Relaxed crystal structures

MnCoGa (I4mm), no spin, relaxed in r2SCAN:
{"group": "I4mm", "cell": {"a": 2.558, "c": 10.372}, "sites": [["Mn", "2a", 0, 0, 0], ["Co", "2a", 0, 0, 0.3542], ["Ga", "2a", 0, 0, 0.6802]]}
